Relaxed structures: SrMg5P4

In SrMg5P4, every P atom was replaced by As, Sb or Bi. Each began in the structure of SrMg5P4, and the atoms and the lattice relaxed within its symmetry.

SrMg5P4 (P-3m1), relaxed in LDA (ABINIT):
{"group": "P-3m1", "cell": {"a": 4.168, "c": 13.514}, "sites": [["Mg", "1b", 0, 0, 0.5], ["Mg", "2d", "1/3", "2/3", 0.1964], ["Mg", "2d", "1/3", "2/3", 0.6664], ["P", "2d", "1/3", "2/3", 0.3908], ["P", "2d", "1/3", "2/3", 0.8611], ["Sr", "1a", 0, 0, 0]]}

SrMg5As4 (P-3m1), relaxed in LDA (ABINIT):
{"group": "P-3m1", "cell": {"a": 4.283, "c": 13.86}, "sites": [["As", "2d", "1/3", "2/3", 0.3916], ["As", "2d", "1/3", "2/3", 0.8633], ["Mg", "1b", 0, 0, 0.5], ["Mg", "2d", "1/3", "2/3", 0.196], ["Mg", "2d", "1/3", "2/3", 0.6683], ["Sr", "1a", 0, 0, 0]]}

SrMg5Sb4 (P-3m1), relaxed in LDA (ABINIT):
{"group": "P-3m1", "cell": {"a": 4.573, "c": 14.783}, "sites": [["Mg", "1b", 0, 0, 0.5], ["Mg", "2d", "1/3", "2/3", 0.1963], ["Mg", "2d", "1/3", "2/3", 0.6731], ["Sb", "2d", "1/3", "2/3", 0.3924], ["Sb", "2d", "1/3", "2/3", 0.8672], ["Sr", "1a", 0, 0, 0]]}

SrMg5Bi4 (P-3m1), relaxed in LDA (ABINIT):
{"group": "P-3m1", "cell": {"a": 4.673, "c": 15.053}, "sites": [["Bi", "2d", "1/3", "2/3", 0.3948], ["Bi", "2d", "1/3", "2/3", 0.8696], ["Mg", "1b", 0, 0, 0.5], ["Mg", "2d", "1/3", "2/3", 0.1971], ["Mg", "2d", "1/3", "2/3", 0.6752], ["Sr", "1a", 0, 0, 0]]}

SrMg5As4 (P-3m1), held on the lattice of SrMg5P4, relaxed in LDA (ABINIT):
{"group": "P-3m1", "cell": {"a": 4.168, "c": 13.514}, "sites": [["As", "2d", "1/3", "2/3", 0.3936], ["As", "2d", "1/3", "2/3", 0.8645], ["Mg", "1b", 0, 0, 0.5], ["Mg", "2d", "1/3", "2/3", 0.1967], ["Mg", "2d", "1/3", "2/3", 0.6685], ["Sr", "1a", 0, 0, 0]]}
